Relaxed crystal structures

LaB6 (Pm-3m), relaxed in r2SCAN:
{"group": "Pm-3m", "cell": {"a": 4.153}, "sites": [["La", "1a", 0, 0, 0], ["B", "6f", 0.2, 0.5, 0.5]]}

LaB6H (P4/mmm), relaxed in r2SCAN:
{"group": "P4/mmm", "cell": {"a": 4.228, "c": 4.171}, "sites": [["La", "1a", 0, 0, 0], ["H", "1b", 0, 0, 0.5], ["B", "2h", 0.5, 0.5, 0.2031], ["B", "4o", 0.2023, 0.5, 0.5]]}

NdB6 (Pm-3m), relaxed in r2SCAN:
{"group": "Pm-3m", "cell": {"a": 4.129}, "sites": [["Nd", "1a", 0, 0, 0], ["B", "6f", 0.1998, 0.5, 0.5]]}

Nd3InB24 (Im-3m), relaxed in r2SCAN:
{"group": "Im-3m", "cell": {"a": 8.308}, "sites": [["In", "2a", 0, 0, 0], ["Nd", "6b", 0, 0.5, 0.5], ["B", "48k", 0.2498, 0.2498, 0.1005]]}

YB6 (Pm-3m), relaxed in r2SCAN:
{"group": "Pm-3m", "cell": {"a": 4.089}, "sites": [["Y", "1a", 0, 0, 0], ["B", "6f", 0.1989, 0.5, 0.5]]}

AcB6 (Pm-3m), relaxed in r2SCAN:
{"group": "Pm-3m", "cell": {"a": 4.204}, "sites": [["Ac", "1a", 0, 0, 0], ["B", "6f", 0.2009, 0.5, 0.5]]}

CmB6 (Pm-3m), relaxed in r2SCAN:
{"group": "Pm-3m", "cell": {"a": 4.109}, "sites": [["Cm", "1a", 0, 0, 0], ["B", "6f", 0.1992, 0.5, 0.5]]}

AcB6 (Pm-3m), relaxed in PBEsol:
{"group": "Pm-3m", "cell": {"a": 4.178}, "sites": [["Ac", "1a", 0, 0, 0], ["B", "6f", 0.2005, 0.5, 0.5]]}

NdB6 (Pm-3m), relaxed in PBEsol:
{"group": "Pm-3m", "cell": {"a": 4.111}, "sites": [["Nd", "1a", 0, 0, 0], ["B", "6f", 0.1995, 0.5, 0.5]]}

AcB6 (Cmmm), relaxed in r2SCAN:
{"group": "Cmmm", "cell": {"a": 4.065, "b": 11.6, "c": 4.17}, "sites": [["Ac", "2a", 0, 0, 0], ["B", "4j", 0, 0.4295, 0.5], ["B", "8q", 0.242, 0.1792, 0.5]]}

AcB6 (P-6m2), relaxed in r2SCAN:
{"group": "P-6m2", "cell": {"a": 8.43, "c": 4.289}, "sites": [["Ac", "3j", 0.1338, 0.8662, 0], ["B", "6n", 0.5013, 0.4987, 0.2061], ["B", "6m", 0.4557, 0.1239, 0.5], ["B", "6m", 0.5375, 0.8738, 0.5]]}
